Relaxed point defects in Hg7SnP4Br6 (P213)

Each is one defect in a periodic cell, named by the atoms that it adds and removes. Nearby atoms may have rearranged, and its site needn't be the most stable one. Unless it was free, the lattice is the bulk crystal's, which may come from another functional.

Tl in place of one Hg atom (Br24Hg27P16Sn4Tl, charge +3), loosely relaxed in r2SCAN+rVV10:
72
Lattice="12.5343 0 0 0 12.5343 0 0 0 12.5343" pbc="T T T"
Hg 9.568 11.748 0.236
P 12.159 6.013 0.28
Hg 0.663 0.585 0.69
Br 10.176 2.464 0.661
P 5.467 7.133 0.812
Hg 6.34 9.38 0.913
Hg 4.159 1.234 1.016
P 7.231 11.639 0.952
Tl 1.077 4.119 1.267
P 2.059 1.935 2.084
Br 6.218 3.029 2.17
Br 8.703 5.703 2.317
Hg 11.444 7.238 2.274
Br 0.668 10.08 2.44
Br 2.233 6.085 2.931
Hg 5.417 6.19 3.031
Sn 3.245 9.327 3.084
Sn 9.275 3.124 3.183
Hg 7.138 12.471 3.228
Br 10.294 12.463 3.354
Br 11.895 3.895 3.766
Br 3.826 11.88 3.837
Br 6.442 9.279 3.995
Hg 1.207 1.006 4.186
P 10.592 8.178 4.338
Hg 11.506 10.325 5.048
Hg 8.462 7.322 5.188
P 5.312 5.324 5.296
Hg 6.18 3.065 5.377
P 7.108 0.846 5.46
Br 2.385 8.656 5.629
Hg 11.996 6.813 5.721
P 0.292 12.168 6.001
Br 3 2.204 6.23
Hg 3.059 5.379 6.187
Hg 9.358 0.919 6.328
Br 9.299 4.031 6.38
P 6.564 6.572 6.553
Hg 5.693 12.012 6.81
Br 8.586 9.969 6.881
Hg 12.444 3.216 7.137
P 0.833 5.443 7.113
P 11.605 0.942 7.255
Hg 5.203 8.471 7.316
Hg 2.243 11.42 7.253
P 4.326 10.59 8.174
Hg 7.323 5.194 8.441
Br 9.979 6.877 8.579
Br 11.847 9.754 8.632
Br 5.638 2.393 8.755
Sn 3.048 3.21 9.273
Br 4.022 6.415 9.263
Sn 9.302 9.297 9.304
Hg 0.925 6.326 9.355
Hg 11.743 0.236 9.597
Br 8.614 11.831 9.765
Br 6.885 8.563 9.962
Br 2.428 0.662 10.104
Br 12.449 3.339 10.33
Hg 5.038 11.51 10.319
P 8.171 4.321 10.572
Hg 7.242 2.25 11.429
Hg 10.315 5.024 11.486
P 0.952 7.246 11.604
Hg 0.208 9.58 11.747
P 11.805 11.817 11.831
Br 9.744 8.607 11.852
Br 3.631 3.911 11.954
Hg 6.81 5.71 11.979
P 5.971 0.31 12.169
Hg 3.241 7.172 12.426
Br 3.323 10.31 12.432

Tl in place of one Hg atom (Br24Hg27P16Sn4Tl, charge -1), loosely relaxed in r2SCAN+rVV10:
72
Lattice="12.5343 0 0 0 12.5343 0 0 0 12.5343" pbc="T T T"
Hg 3.06 7.079 0.015
Hg 9.502 11.656 0.002
Br 3.547 10.488 0.249
Hg 0.386 0.377 0.38
P 12.186 5.92 0.378
Br 9.36 8.458 0.368
Br 9.967 2.413 0.73
Hg 3.991 1.182 0.939
P 5.34 7.155 0.896
Hg 6.451 9.322 0.923
P 7.207 11.658 0.868
Hg 0.902 3.976 1.17
P 1.783 1.785 1.751
Br 5.925 3.044 2.298
Hg 11.339 7.22 2.255
Br 0.731 9.933 2.429
Br 8.617 5.536 2.585
Br 2.263 5.907 3.084
Hg 5.368 6.199 3.112
Sn 3.277 9.245 3.093
Br 10.265 12.279 3.204
Hg 7.164 12.481 3.151
Sn 9.239 2.987 3.29
Hg 1.147 0.98 3.942
Br 11.801 3.716 3.884
Br 3.828 11.793 3.909
Br 6.594 9.347 4.02
P 10.678 8.132 4.408
Hg 11.547 10.311 5.029
Hg 8.533 7.462 5.313
P 7.129 0.872 5.387
Hg 6.185 3.101 5.406
P 5.382 5.4 5.413
Br 2.549 8.582 5.671
Hg 12.055 6.795 5.837
P 0.349 12.205 5.845
Br 3.032 2.264 5.989
Hg 3.09 5.402 6.242
Hg 9.363 0.887 6.318
Br 9.288 4.01 6.56
P 6.652 6.655 6.65
Hg 5.767 12.014 6.762
Br 8.716 10.112 7.009
Hg 12.465 3.183 7.118
Hg 2.272 11.41 7.124
P 11.646 0.897 7.15
P 0.878 5.399 7.225
Hg 5.315 8.532 7.469
Br 12.336 9.416 8.034
P 4.363 10.667 8.171
Hg 7.438 5.312 8.54
Br 5.563 2.54 8.665
Br 10.072 6.904 8.872
Sn 3.029 3.296 9.273
Br 4.061 6.482 9.3
Br 8.462 0.321 9.41
Hg 11.572 0.123 9.495
Hg 0.888 6.228 9.523
Sn 9.588 9.507 9.547
Br 2.42 0.707 10.005
Br 6.922 8.873 10.188
Br 12.228 3.192 10.287
Hg 5.205 11.619 10.265
Tl 1.574 9.972 10.488
P 8.144 4.428 10.689
Hg 7.278 2.279 11.389
P 11.693 11.376 11.548
Hg 10.281 5.144 11.606
P 0.79 7.309 11.691
Br 3.757 3.863 11.836
Hg 6.73 5.778 12.068
P 5.943 0.405 12.183

Tl in place of one Hg atom (Br24Hg27P16Sn4Tl, atomic moments summing to 0.7 μB), relaxed in r2SCAN+rVV10:
72
Lattice="12.5343 0 0 0 12.5343 0 0 0 12.5343" pbc="T T T"
Hg 9.464 11.684 0.1
P 11.998 6.103 0.29
Br 9.349 8.593 0.287
Hg 0.55 0.537 0.618
Br 10.071 2.457 0.654
P 5.333 7.13 0.826
Hg 6.376 9.316 0.885
P 7.172 11.624 0.89
Hg 4.037 0.991 1.034
Tl 1.158 4.102 1.022
P 2 1.78 2.049
Br 6.069 2.978 2.236
Hg 11.237 7.395 2.194
Br 8.643 5.583 2.498
Br 0.726 10.03 2.457
Br 2.198 6.048 3.04
Sn 3.267 9.222 3.042
Hg 5.387 6.197 3.055
Sn 9.339 3.02 3.211
Br 10.31 12.262 3.231
Hg 7.175 12.487 3.161
Br 11.905 3.766 3.754
Br 3.966 11.743 3.879
Br 6.563 9.216 3.957
Hg 1.261 0.773 4.103
P 10.634 8.14 4.408
Hg 11.515 10.26 5.163
Hg 6.235 3.099 5.348
P 5.384 5.372 5.345
Hg 8.505 7.422 5.301
P 7.157 0.873 5.394
Br 2.523 8.633 5.605
Hg 12.052 6.723 5.695
P 0.36 12.089 5.993
Br 3.027 2.23 6.081
Hg 3.108 5.37 6.185
Hg 9.378 0.899 6.328
Br 9.343 4.029 6.479
P 6.623 6.614 6.621
Hg 5.761 12.044 6.769
Br 8.747 10.14 6.969
Hg 12.519 3.158 7.092
P 0.885 5.391 7.119
P 11.657 0.894 7.165
Hg 2.236 11.302 7.34
Hg 5.292 8.487 7.453
P 4.414 10.638 8.152
Hg 7.415 5.241 8.474
Br 0.208 9.481 8.519
Br 5.571 2.482 8.662
Br 10.084 6.983 8.742
Sn 3.008 3.242 9.255
Hg 0.832 6.377 9.326
Br 3.98 6.531 9.333
Hg 11.641 0.2 9.493
Br 8.526 0.255 9.48
Sn 9.512 9.555 9.525
Br 2.404 0.688 10.017
Br 6.96 8.763 10.117
Br 12.345 3.324 10.325
Hg 5.125 11.511 10.295
P 8.097 4.356 10.623
Hg 7.226 2.208 11.346
Hg 10.194 5.203 11.479
P 0.796 7.258 11.595
Hg 0.104 9.583 11.574
P 11.683 11.788 11.708
Br 3.845 3.783 11.83
Hg 6.678 5.727 11.976
P 5.91 0.321 12.168
Br 3.189 10.272 12.254
Hg 3.091 7.2 12.436

Tl in place of one Hg atom (Br24Hg27P16Sn4Tl, charge +2, atomic moments summing to 0.8 μB), loosely relaxed in r2SCAN+rVV10:
72
Lattice="12.5343 0 0 0 12.5343 0 0 0 12.5343" pbc="T T T"
Hg 9.493 11.691 0.138
P 12.146 5.982 0.309
Hg 0.583 0.517 0.624
Br 10.152 2.444 0.663
P 5.44 7.12 0.83
Hg 6.341 9.361 0.896
P 7.189 11.639 0.922
Hg 4.113 1.209 1.005
Tl 1.057 4.078 1.255
P 1.986 1.864 2.016
Br 6.129 3.041 2.197
Hg 11.366 7.277 2.235
Br 8.689 5.655 2.356
Br 0.686 10.063 2.425
Br 2.24 5.989 2.967
Sn 3.248 9.296 3.036
Hg 5.42 6.202 3.063
Sn 9.267 3.082 3.18
Hg 7.139 12.471 3.205
Br 10.287 12.421 3.318
Br 11.869 3.856 3.761
Br 3.841 11.851 3.793
Br 6.489 9.288 3.997
Hg 1.216 0.984 4.154
P 10.617 8.176 4.352
Hg 11.513 10.321 5.061
Hg 8.487 7.409 5.244
P 5.365 5.37 5.347
P 7.111 0.862 5.435
Hg 6.205 3.095 5.385
Br 2.435 8.649 5.594
Hg 12.01 6.796 5.725
P 0.326 12.155 5.967
Br 3.023 2.219 6.152
Hg 3.09 5.385 6.192
Hg 9.357 0.899 6.322
Br 9.313 4.039 6.396
P 6.615 6.62 6.607
Hg 5.709 12.026 6.8
Br 8.698 10.058 6.928
Hg 12.459 3.193 7.127
P 0.856 5.421 7.105
P 11.622 0.914 7.207
Hg 2.215 11.356 7.286
Hg 5.251 8.49 7.405
P 4.345 10.614 8.172
Hg 7.407 5.237 8.467
Br 12.321 9.66 8.562
Br 5.596 2.44 8.742
Br 10.067 6.921 8.679
Sn 3.008 3.215 9.264
Hg 0.899 6.332 9.338
Br 4.023 6.469 9.314
Sn 9.43 9.416 9.418
Hg 11.688 0.156 9.524
Br 8.54 12.295 9.669
Br 2.413 0.677 10.077
Br 6.945 8.676 10.057
Br 12.405 3.309 10.314
Hg 5.06 11.514 10.314
P 8.169 4.326 10.596
Hg 7.264 2.21 11.366
Hg 10.311 5.04 11.486
P 0.919 7.199 11.611
Hg 0.141 9.516 11.679
P 11.726 11.739 11.749
Br 3.603 3.906 11.933
Hg 6.807 5.719 11.993
P 5.933 0.331 12.165
Br 9.678 8.51 12.322
Hg 3.22 7.166 12.418
Br 3.28 10.285 12.36

Tl in place of one Hg atom (Br24Hg27P16Sn4Tl, charge +2, atomic moments summing to 0.8 μB), relaxed in HSE06:
72
Lattice="12.5343 0 0 0 12.5343 0 0 0 12.5343" pbc="T T T"
Hg 9.495 11.693 0.146
P 12.15 5.976 0.296
Hg 0.572 0.532 0.613
Br 10.122 2.436 0.667
P 5.454 7.117 0.825
Hg 6.331 9.364 0.905
P 7.19 11.635 0.93
Hg 4.136 1.261 1.004
Tl 1.061 4.111 1.294
P 1.981 1.87 2
Br 6.142 3.027 2.231
Hg 11.332 7.269 2.218
Br 8.689 5.639 2.381
Br 0.693 10.041 2.422
Br 2.272 6 2.955
Sn 3.25 9.308 3.037
Hg 5.427 6.197 3.058
Sn 9.264 3.076 3.186
Hg 7.146 12.461 3.214
Br 10.269 12.425 3.332
Br 11.879 3.839 3.753
Br 3.837 11.849 3.758
Br 6.464 9.278 3.973
Hg 1.252 0.995 4.168
P 10.613 8.176 4.347
Hg 11.513 10.334 5.018
Hg 8.462 7.456 5.233
P 5.359 5.364 5.34
P 7.106 0.856 5.442
Hg 6.198 3.088 5.385
Br 2.463 8.648 5.58
Hg 12.013 6.805 5.718
P 0.318 12.158 5.966
Br 3.006 2.25 6.164
Hg 3.09 5.388 6.202
Hg 9.361 0.906 6.308
Br 9.299 4.015 6.387
P 6.61 6.615 6.6
Hg 5.695 12.026 6.798
Br 8.732 10.071 6.941
Hg 12.449 3.201 7.139
P 0.849 5.427 7.101
P 11.618 0.92 7.21
Hg 2.206 11.328 7.274
Hg 5.248 8.469 7.449
P 4.342 10.611 8.171
Hg 7.455 5.237 8.445
Br 12.291 9.684 8.59
Br 5.591 2.464 8.737
Br 10.082 6.937 8.715
Sn 3.007 3.22 9.269
Hg 0.907 6.311 9.346
Br 3.993 6.462 9.291
Sn 9.424 9.413 9.413
Hg 11.695 0.153 9.526
Br 8.571 12.262 9.696
Br 2.412 0.683 10.057
Br 6.958 8.708 10.073
Br 12.418 3.313 10.304
Hg 5.011 11.508 10.332
P 8.17 4.326 10.591
Hg 7.254 2.202 11.333
Hg 10.326 4.989 11.487
P 0.938 7.197 11.61
Hg 0.136 9.504 11.691
P 11.731 11.736 11.755
Br 3.569 3.901 11.932
Hg 6.806 5.703 11.994
P 5.937 0.322 12.165
Br 9.701 8.537 12.29
Hg 3.239 7.167 12.405
Br 3.286 10.259 12.383

Tl in place of one Hg atom (Br24Hg27P16Sn4Tl, charge +1), relaxed in HSE06:
72
Lattice="12.5343 0 0 0 12.5343 0 0 0 12.5343" pbc="T T T"
Hg 9.425 11.658 0.074
Br 9.525 8.524 0.233
P 12.111 5.946 0.353
Hg 0.484 0.474 0.504
Br 10.058 2.417 0.706
P 5.412 7.145 0.866
Hg 6.344 9.372 0.886
P 7.138 11.667 0.882
Hg 4.088 1.268 0.964
Tl 1.016 4.072 1.3
P 1.898 1.798 1.903
Hg 11.25 7.297 2.228
Br 6.036 3.038 2.267
Br 0.716 9.998 2.392
Br 8.663 5.556 2.512
Br 2.287 5.893 2.977
Sn 3.278 9.302 2.978
Hg 5.426 6.219 3.098
Sn 9.243 3.007 3.234
Br 10.256 12.298 3.241
Hg 7.155 12.48 3.173
Br 3.855 11.839 3.685
Br 11.855 3.745 3.778
Br 6.502 9.305 3.971
Hg 1.248 0.979 4.105
P 10.648 8.151 4.408
Hg 11.535 10.319 5.025
Hg 8.475 7.529 5.284
P 7.139 0.888 5.398
Hg 6.2 3.111 5.389
P 5.388 5.401 5.389
Br 2.544 8.627 5.505
Hg 12.02 6.784 5.794
P 0.377 12.133 5.914
Br 3.026 2.292 6.029
Hg 3.116 5.393 6.246
Hg 9.368 0.889 6.325
Br 9.342 4.007 6.448
P 6.645 6.652 6.641
Hg 5.765 12.036 6.766
Br 8.801 10.146 6.975
P 11.657 0.875 7.146
P 0.872 5.392 7.144
Hg 12.475 3.164 7.155
Hg 2.22 11.264 7.272
Hg 5.294 8.488 7.521
P 4.396 10.651 8.139
Hg 7.526 5.281 8.462
Br 0.262 9.492 8.573
Br 5.518 2.556 8.712
Br 10.136 6.981 8.805
Sn 2.95 3.254 9.263
Br 3.982 6.504 9.321
Hg 11.647 0.066 9.434
Hg 0.881 6.344 9.361
Br 8.548 0.242 9.495
Sn 9.524 9.536 9.521
Br 2.389 0.707 10.008
Br 6.987 8.801 10.149
Br 12.34 3.252 10.336
Hg 5.022 11.531 10.309
P 8.137 4.382 10.629
Hg 7.267 2.207 11.262
Hg 10.309 4.995 11.501
Hg 0.063 9.438 11.648
P 0.891 7.15 11.653
P 11.642 11.654 11.656
Br 3.526 3.919 11.896
Hg 6.781 5.769 12.016
P 5.899 0.373 12.133
Br 3.224 10.254 12.282
Hg 3.195 7.187 12.446

Tl in place of one Hg atom (Br24Hg27P16Sn4Tl, atomic moments summing to 0.7 μB), relaxed in HSE06:
72
Lattice="12.5343 0 0 0 12.5343 0 0 0 12.5343" pbc="T T T"
Hg 9.463 11.688 0.109
P 12.007 6.104 0.283
Br 9.362 8.63 0.262
Hg 0.547 0.514 0.618
Br 10.054 2.454 0.669
P 5.336 7.124 0.825
Hg 6.376 9.31 0.893
P 7.171 11.615 0.893
Hg 4.058 1.036 1.031
Tl 1.166 4.13 1.063
P 1.993 1.771 2.035
Hg 11.196 7.403 2.175
Br 6.079 2.967 2.264
Br 8.648 5.56 2.519
Br 0.734 10.005 2.465
Br 2.231 6.069 3.03
Sn 3.269 9.224 3.036
Hg 5.389 6.192 3.054
Sn 9.33 3.012 3.223
Hg 7.177 12.481 3.162
Br 10.286 12.284 3.253
Br 11.9 3.751 3.744
Br 3.961 11.735 3.848
Br 6.536 9.204 3.939
Hg 1.292 0.784 4.117
P 10.637 8.144 4.406
Hg 11.513 10.283 5.124
Hg 6.225 3.094 5.342
P 5.386 5.372 5.345
Hg 8.488 7.465 5.289
P 7.153 0.87 5.395
Br 2.542 8.626 5.582
Hg 12.04 6.731 5.71
P 0.36 12.094 5.992
Br 3.009 2.251 6.095
Hg 3.113 5.366 6.191
Hg 9.373 0.903 6.335
Br 9.325 4.004 6.464
P 6.624 6.619 6.619
Hg 5.764 12.035 6.765
Br 8.771 10.142 6.973
Hg 12.507 3.162 7.104
P 0.884 5.392 7.113
P 11.655 0.895 7.168
Hg 2.221 11.264 7.342
Hg 5.285 8.472 7.491
P 4.414 10.64 8.153
Hg 7.455 5.237 8.455
Br 5.568 2.498 8.649
Br 0.195 9.499 8.551
Br 10.086 6.992 8.768
Sn 3.012 3.241 9.259
Hg 0.838 6.379 9.32
Br 3.958 6.517 9.313
Br 8.548 0.236 9.502
Hg 11.636 0.204 9.495
Sn 9.509 9.555 9.519
Br 2.403 0.693 9.995
Br 6.97 8.783 10.118
Br 12.356 3.337 10.309
Hg 5.079 11.502 10.317
P 8.097 4.361 10.62
Hg 7.23 2.197 11.306
Hg 10.212 5.163 11.482
P 0.805 7.261 11.587
Hg 0.118 9.584 11.583
P 11.679 11.781 11.706
Br 3.823 3.786 11.826
Hg 6.68 5.727 11.972
P 5.918 0.318 12.167
Br 3.207 10.25 12.28
Hg 3.099 7.207 12.427

Tl in place of one Hg atom (Br24Hg27P16Sn4Tl, charge -1), relaxed in HSE06:
72
Lattice="12.5343 0 0 0 12.5343 0 0 0 12.5343" pbc="T T T"
Hg 9.421 11.715 0.06
Br 9.316 8.64 0.323
P 12.058 5.962 0.377
Hg 0.461 0.712 0.564
Br 9.935 2.424 0.7
Tl 1.942 4.453 0.826
P 5.277 7.117 0.836
Hg 6.38 9.271 0.914
P 7.145 11.587 0.882
Hg 3.932 0.957 1.06
P 1.919 1.906 2.006
Hg 11.197 7.319 2.185
Br 5.962 2.969 2.276
Br 0.723 9.978 2.477
Br 8.57 5.556 2.588
Hg 5.351 6.192 3.075
Sn 3.237 9.17 3.079
Hg 7.17 12.47 3.135
Sn 9.33 3.014 3.285
Br 2.141 6.147 3.342
Br 10.296 12.28 3.284
Br 11.85 3.754 3.754
Br 3.96 11.706 3.846
Hg 1.229 0.754 4.001
Br 6.524 9.163 3.969
P 10.625 8.109 4.415
Hg 11.531 10.234 5.148
Hg 6.219 3.083 5.328
Hg 8.49 7.436 5.338
P 7.159 0.855 5.362
P 5.372 5.362 5.372
Hg 12.042 6.7 5.716
Br 2.552 8.685 5.662
P 0.379 12.083 5.945
Br 2.984 2.249 6.022
Hg 3.083 5.369 6.196
Hg 9.394 0.877 6.274
Br 9.321 3.98 6.528
P 6.616 6.585 6.661
Hg 5.791 12.012 6.752
Br 8.775 10.136 6.996
P 11.668 0.874 7.131
Hg 12.521 3.149 7.115
P 0.871 5.393 7.173
Hg 2.247 11.291 7.312
Hg 5.29 8.456 7.515
P 4.431 10.637 8.153
Br 5.695 2.425 8.434
Hg 7.437 5.199 8.505
Br 0.166 9.576 8.567
Br 10.068 6.991 8.764
Sn 3.132 3.184 9.094
Hg 11.637 0.145 9.447
Hg 0.766 6.363 9.396
Br 3.921 6.564 9.406
Br 8.526 0.194 9.527
Sn 9.507 9.543 9.552
Br 2.421 0.671 9.855
Br 6.959 8.766 10.127
Hg 5.091 11.516 10.316
Br 0.01 3.358 10.356
P 8.105 4.35 10.675
Hg 7.209 2.185 11.363
Br 4.307 3.484 11.522
Hg 10.2 5.198 11.577
P 0.679 7.282 11.648
Hg 0.036 9.613 11.648
P 11.654 11.843 11.706
Hg 6.661 5.724 12.005
P 5.863 0.306 12.212
Br 3.172 10.237 12.243
Hg 3.044 7.255 12.365

Tl in place of one Hg atom (Br24Hg27P16Sn4Tl, charge +3), relaxed in HSE06:
72
Lattice="12.5343 0 0 0 12.5343 0 0 0 12.5343" pbc="T T T"
P 12.164 5.997 0.288
Hg 9.571 11.762 0.253
Hg 0.656 0.596 0.68
Br 10.148 2.463 0.656
P 5.47 7.123 0.81
Hg 6.337 9.373 0.924
P 7.229 11.634 0.947
Hg 4.176 1.281 1.015
Tl 1.088 4.138 1.307
P 2.055 1.934 2.074
Br 6.229 3.016 2.198
Br 8.706 5.683 2.336
Hg 11.418 7.227 2.272
Br 0.67 10.063 2.439
Br 2.241 6.091 2.921
Hg 5.41 6.182 3.031
Sn 3.248 9.326 3.073
Sn 9.275 3.118 3.181
Hg 7.141 12.455 3.23
Br 10.274 12.48 3.379
Br 11.902 3.89 3.752
Br 3.817 11.877 3.81
Br 6.424 9.26 3.977
Hg 1.242 1.02 4.202
P 10.596 8.179 4.34
Hg 11.497 10.344 5.008
Hg 8.446 7.368 5.18
P 5.318 5.33 5.303
Hg 6.169 3.062 5.376
P 7.102 0.844 5.458
Br 2.406 8.665 5.617
Hg 11.997 6.819 5.722
P 0.294 12.167 5.993
Br 2.985 2.226 6.241
Hg 3.059 5.379 6.185
Hg 9.356 0.928 6.325
Br 9.278 4.009 6.363
P 6.573 6.577 6.559
Hg 5.689 12.014 6.812
Br 8.595 9.972 6.9
Hg 12.43 3.217 7.143
P 0.83 5.441 7.108
Hg 2.241 11.4 7.241
P 11.605 0.936 7.253
Hg 5.196 8.452 7.359
P 4.328 10.591 8.173
Hg 7.372 5.189 8.425
Br 9.983 6.898 8.588
Br 5.624 2.414 8.748
Br 11.826 9.762 8.673
Br 3.99 6.405 9.243
Sn 3.042 3.21 9.279
Sn 9.296 9.289 9.295
Hg 0.928 6.323 9.352
Hg 11.754 0.246 9.601
Br 8.653 11.808 9.777
Br 6.906 8.571 9.965
Br 2.425 0.66 10.084
Br 12.467 3.36 10.319
Hg 4.996 11.502 10.336
P 8.175 4.321 10.574
Hg 7.227 2.247 11.399
Hg 10.335 4.982 11.482
P 0.951 7.237 11.607
Br 9.755 8.645 11.83
Hg 0.225 9.577 11.76
P 11.803 11.808 11.829
Br 3.608 3.91 11.955
Hg 6.819 5.707 11.979
P 5.967 0.308 12.167
Hg 3.247 7.174 12.415
Br 3.345 10.288 12.449

One Br vacancy (Br23Hg28P16Sn4, charge +1), relaxed in r2SCAN+rVV10:
71
Lattice="12.5343 0 0 0 12.5343 0 0 0 12.5343" pbc="T T T"
Hg 9.446 11.659 0.074
Br 9.556 8.521 0.229
P 12.164 5.848 0.386
Hg 0.547 0.463 0.467
Br 10.01 2.365 0.691
P 5.39 7.155 0.883
Hg 6.285 9.402 0.892
P 7.146 11.678 0.863
Hg 4.052 1.232 0.966
Hg 0.992 3.998 1.205
P 1.891 1.851 1.865
Br 5.989 3.066 2.266
Hg 11.34 7.174 2.259
Br 0.683 9.92 2.315
Br 8.662 5.556 2.492
Br 2.266 5.97 3.057
Hg 5.373 6.207 3.106
Sn 3.245 9.222 3.067
Hg 7.14 12.503 3.147
Sn 9.259 3.009 3.245
Br 10.267 12.186 3.187
Br 3.82 11.785 3.802
Br 11.836 3.701 3.86
Hg 1.183 0.936 3.99
Br 6.514 9.324 4.003
P 10.651 8.085 4.392
Hg 11.554 10.249 4.994
Hg 8.482 7.48 5.278
P 7.155 0.892 5.376
Hg 6.245 3.126 5.401
P 5.388 5.396 5.4
Br 2.433 8.631 5.639
Hg 11.997 6.676 5.768
P 0.365 12.106 5.858
Br 3.021 2.169 6.048
Hg 3.112 5.388 6.239
Hg 9.388 0.877 6.277
Br 9.32 4.052 6.525
P 6.633 6.67 6.643
Hg 5.816 12.043 6.775
Br 8.799 10.17 6.951
P 11.663 0.84 7.112
Hg 12.51 3.108 7.102
Hg 2.36 11.492 7.106
P 0.876 5.341 7.153
Hg 5.271 8.533 7.435
P 4.396 10.685 8.14
Hg 7.506 5.33 8.492
Br 5.588 2.556 8.649
Br 10.295 7.137 8.783
Sn 3.04 3.258 9.267
Br 3.977 6.597 9.311
Hg 11.619 0.114 9.435
Hg 0.868 6.172 9.42
Br 8.555 0.329 9.453
Sn 9.434 9.631 9.563
Br 2.405 0.705 10.002
Br 6.955 8.816 10.135
Br 12.203 3.131 10.25
Hg 5.041 11.607 10.296
P 8.154 4.429 10.644
Hg 7.262 2.275 11.325
Hg 10.292 5.057 11.576
P 11.668 11.645 11.634
P 0.872 7.111 11.663
Hg 12.516 9.379 11.73
Br 3.759 3.888 11.825
Hg 6.778 5.794 12.037
P 5.907 0.411 12.144
Br 3.265 10.274 12.283
Hg 3.167 7.146 12.476

One Br vacancy (Br23Hg28P16Sn4, charge +3), loosely relaxed in r2SCAN+rVV10:
71
Lattice="12.5343 0 0 0 12.5343 0 0 0 12.5343" pbc="T T T"
Hg 9.426 11.641 0.041
Br 9.575 8.534 0.143
P 12.236 5.938 0.293
Hg 0.566 0.51 0.522
Br 10.196 2.548 0.606
P 5.432 7.102 0.866
Hg 6.328 9.34 0.881
Hg 4.003 1.087 0.955
P 7.176 11.615 0.957
Hg 1.076 4.043 1.053
P 1.929 1.91 1.909
Hg 11.48 7.272 2.208
Br 8.818 5.641 2.302
Br 6.945 2.784 2.359
Br 0.55 10.116 2.359
Sn 9.482 3.217 3.028
Br 2.252 6.063 3.011
Hg 5.349 6.22 3.113
Sn 3.117 9.277 3.075
Hg 7.049 12.326 3.301
Br 10.174 0.663 3.475
Br 11.912 3.919 3.691
Br 3.782 11.821 3.869
Hg 1.223 0.971 4.049
Br 6.357 9.214 4.019
P 10.632 8.15 4.326
Hg 11.597 10.231 5.112
Hg 8.47 7.501 5.249
P 5.336 5.309 5.366
P 6.965 0.715 5.549
Hg 6.054 2.967 5.495
Br 9.043 3.911 5.565
Hg 11.991 6.758 5.73
Br 2.254 8.692 5.672
P 0.292 12.175 5.921
Br 2.914 2.192 6.19
Hg 3.065 5.39 6.204
Hg 9.208 0.763 6.473
P 6.609 6.608 6.579
Br 8.764 10.107 6.925
Hg 5.614 11.878 6.926
Hg 12.494 3.116 7.147
P 0.83 5.364 7.103
P 11.548 0.881 7.185
Hg 2.227 11.422 7.231
Hg 5.211 8.44 7.462
P 4.216 10.51 8.311
Hg 7.354 5.351 8.526
Br 5.596 2.476 8.704
Br 10.253 7.006 8.681
Hg 0.892 6.241 9.349
Br 4.079 6.376 9.301
Sn 3.061 3.254 9.378
Hg 11.646 0.153 9.495
Sn 9.456 9.521 9.533
Br 8.506 0.134 9.587
Br 2.434 0.682 10.132
Br 6.97 8.726 10.08
Br 12.282 3.205 10.248
Hg 5.031 11.535 10.384
P 8.197 4.391 10.589
Hg 7.263 2.245 11.31
Hg 10.319 5.222 11.469
P 0.953 7.199 11.577
Hg 0.043 9.45 11.706
P 11.682 11.692 11.689
Br 3.889 3.852 11.955
Hg 6.789 5.745 11.983
P 5.951 0.366 12.219
Hg 3.217 7.164 12.455
Br 3.28 10.323 12.509

One Br vacancy (Br23Hg28P16Sn4, charge -1), relaxed in r2SCAN+rVV10:
71
Lattice="12.5343 0 0 0 12.5343 0 0 0 12.5343" pbc="T T T"
Hg 9.466 11.698 0.075
Br 9.595 8.585 0.252
Hg 0.531 0.507 0.441
P 12.204 5.891 0.383
Br 10.019 2.424 0.707
Hg 4.021 1.186 0.879
P 5.422 7.179 0.887
Hg 6.311 9.436 0.873
P 7.15 11.722 0.853
Hg 1.006 3.99 1.166
P 1.892 1.844 1.881
Br 6.005 3.06 2.246
Hg 11.392 7.228 2.262
Br 0.692 9.965 2.276
Br 8.673 5.572 2.514
Br 2.304 5.971 3.039
Sn 3.236 9.244 3.04
Hg 5.414 6.257 3.127
Hg 7.093 0.013 3.156
Br 10.22 12.212 3.178
Sn 9.265 3.014 3.28
Br 3.867 11.819 3.634
Br 11.831 3.766 3.842
Hg 1.155 0.853 4.019
Br 6.563 9.315 3.967
P 10.714 8.183 4.387
Hg 11.679 10.35 5.055
Hg 8.575 7.476 5.292
P 7.026 0.86 5.427
Hg 6.206 3.14 5.398
P 5.445 5.46 5.426
Br 2.429 8.738 5.586
Hg 12.07 6.767 5.755
Br 3.063 2.335 5.971
P 0.59 12.083 6.007
Hg 3.149 5.425 6.23
Hg 9.308 0.834 6.296
Br 9.32 4.024 6.53
P 6.69 6.751 6.662
Hg 5.446 12.073 6.701
Br 8.823 10.148 6.947
P 11.66 0.822 7.002
Hg 12.494 3.108 7.066
P 0.897 5.357 7.122
Hg 5.38 8.7 7.463
P 4.107 10.664 8.105
Hg 7.514 5.375 8.507
Hg 1.064 10.02 8.498
Br 5.614 2.601 8.656
Br 10.343 7.115 8.8
Sn 3.027 3.254 9.25
Hg 11.683 0.062 9.316
Br 4.02 6.59 9.296
Hg 0.909 6.226 9.381
Br 8.538 0.259 9.479
Sn 9.51 9.644 9.526
Br 2.445 0.744 10.038
Hg 5.164 11.555 10.1
Br 12.29 3.281 10.234
Br 7.063 8.729 10.155
P 8.18 4.435 10.65
Hg 7.249 2.279 11.322
Hg 10.319 5.104 11.576
P 0.91 7.146 11.638
Hg 0.06 9.442 11.627
P 11.669 11.693 11.587
Br 3.755 3.935 11.821
Hg 6.796 5.797 12.046
P 5.902 0.378 12.061
Br 3.285 10.265 12.236
Hg 3.204 7.184 12.457
